Relaxed structures: V11Mo

Films of V11Mo with (001) faces were cut to different thicknesses. Each has the bulk's composition, and bare surfaces. Indices refer to the conventional cell of the ordered crystal (Immm). On the cubic axes of the simpler crystal in which V and Mo aren't told apart, (001) is of the type {110}. The in-plane lattice was held at the bulk's, and all atoms relaxed.

The (001) surface of V11Mo (Immm), 6.3 Å film, relaxed in r2SCAN:
12
Lattice="5.9902 0 0 0 4.2214 0 0 0 17.3355" pbc="T T F"
V 0 0 6.564
V 1.496 2.111 6.602
V 4.494 2.111 6.602
V 2.995 0 6.663
V 1.508 0 8.668
V 4.482 0 8.668
Mo 0 2.111 8.668
V 2.995 2.111 8.668
V 2.995 0 10.673
V 1.496 2.111 10.734
V 4.494 2.111 10.734
V 0 0 10.772

The (001) surface of V11Mo (Immm), 6.3 Å film, relaxed in PBEsol:
12
Lattice="5.9448 0 0 0 4.1926 0 0 0 17.3355" pbc="T T F"
V 0 0 6.588
V 1.49 2.096 6.612
V 4.455 2.096 6.612
V 2.972 0 6.664
V 1.498 0 8.668
V 4.447 0 8.668
Mo 0 2.096 8.668
V 2.972 2.096 8.668
V 0 0 10.748
V 2.972 0 10.671
V 1.49 2.096 10.724
V 4.455 2.096 10.724

The (001) surface of V11Mo (Immm), 12.6 Å film, relaxed in r2SCAN:
24
Lattice="5.9902 0 0 0 4.2214 0 0 0 23.6572" pbc="T T F"
V 0 0 6.571
V 1.501 2.111 6.63
V 4.49 2.111 6.63
V 2.995 0 6.693
V 2.995 2.111 8.647
V 1.502 0 8.655
V 4.488 0 8.655
Mo 0 2.111 8.672
V 0 0 10.837
V 2.995 0 10.771
V 1.502 2.111 10.784
V 4.488 2.111 10.784
V 2.995 2.111 12.82
V 1.493 0 12.873
V 4.497 0 12.873
V 0 2.111 12.887
V 0 0 15.01
Mo 2.995 0 14.986
V 1.493 2.111 15.002
V 4.497 2.111 15.002
V 1.494 0 17.028
V 4.496 0 17.028
V 0 2.111 16.964
V 2.995 2.111 17.086

The (001) surface of V11Mo (Immm), 12.6 Å film, relaxed in PBEsol:
24
Lattice="5.9448 0 0 0 4.1926 0 0 0 23.6572" pbc="T T F"
V 0 0 6.621
V 2.972 0 6.719
V 1.49 2.096 6.665
V 4.455 2.096 6.665
V 1.495 0 8.681
V 4.45 0 8.681
Mo 0 2.096 8.699
V 2.972 2.096 8.674
V 0 0 10.84
V 2.972 0 10.783
V 1.494 2.096 10.798
V 4.451 2.096 10.798
V 2.972 2.096 12.817
V 1.479 0 12.859
V 4.466 0 12.859
V 0 2.096 12.874
V 0 0 14.983
Mo 2.972 0 14.958
V 1.478 2.096 14.977
V 4.467 2.096 14.977
V 0 2.096 16.939
V 1.483 0 16.992
V 4.462 0 16.992
V 2.972 2.096 17.036

The (001) surface of V11Mo (Immm), 19.0 Å film, relaxed in r2SCAN:
36
Lattice="5.9902 0 0 0 4.2214 0 0 0 29.9789" pbc="T T F"
V 0 0 6.534
V 1.501 2.111 6.594
V 4.489 2.111 6.594
V 2.995 0 6.652
V 1.502 0 8.617
V 4.488 0 8.617
Mo 0 2.111 8.631
V 2.995 2.111 8.616
V 2.995 0 10.736
V 1.501 2.111 10.743
V 4.489 2.111 10.743
V 0 0 10.801
V 1.49 0 12.849
V 4.5 0 12.849
V 2.995 2.111 12.784
V 0 2.111 12.852
V 0 0 14.989
Mo 2.995 0 14.989
V 1.494 2.111 14.989
V 4.497 2.111 14.989
V 1.49 0 17.13
V 4.5 0 17.13
V 0 2.111 17.127
V 2.995 2.111 17.195
V 0 0 19.178
V 2.995 0 19.243
V 1.501 2.111 19.235
V 4.489 2.111 19.235
Mo 0 2.111 21.347
V 1.502 0 21.362
V 4.488 0 21.362
V 2.995 2.111 21.363
V 2.995 0 23.327
V 0 0 23.445
V 1.501 2.111 23.385
V 4.489 2.111 23.385

The (001) surface of V11Mo (Immm), 19.0 Å film, relaxed in PBEsol:
36
Lattice="5.9448 0 0 0 4.1926 0 0 0 29.9789" pbc="T T F"
V 0 0 6.613
V 2.972 0 6.709
V 1.492 2.096 6.661
V 4.452 2.096 6.661
V 1.494 0 8.675
V 4.451 0 8.675
Mo 0 2.096 8.691
V 2.972 2.096 8.675
V 0 0 10.834
V 2.972 0 10.778
V 1.493 2.096 10.79
V 4.452 2.096 10.79
V 2.972 2.096 12.815
V 1.478 0 12.867
V 4.467 0 12.867
V 0 2.096 12.875
V 0 0 14.989
Mo 2.972 0 14.989
V 1.479 2.096 14.989
V 4.466 2.096 14.989
V 1.478 0 17.112
V 4.467 0 17.112
V 0 2.096 17.104
V 2.972 2.096 17.163
V 0 0 19.144
V 2.972 0 19.201
V 1.493 2.096 19.189
V 4.452 2.096 19.189
V 1.494 0 21.304
V 4.451 0 21.304
Mo 0 2.096 21.288
V 2.972 2.096 21.304
V 2.972 0 23.27
V 1.492 2.096 23.318
V 4.452 2.096 23.318
V 0 0 23.366
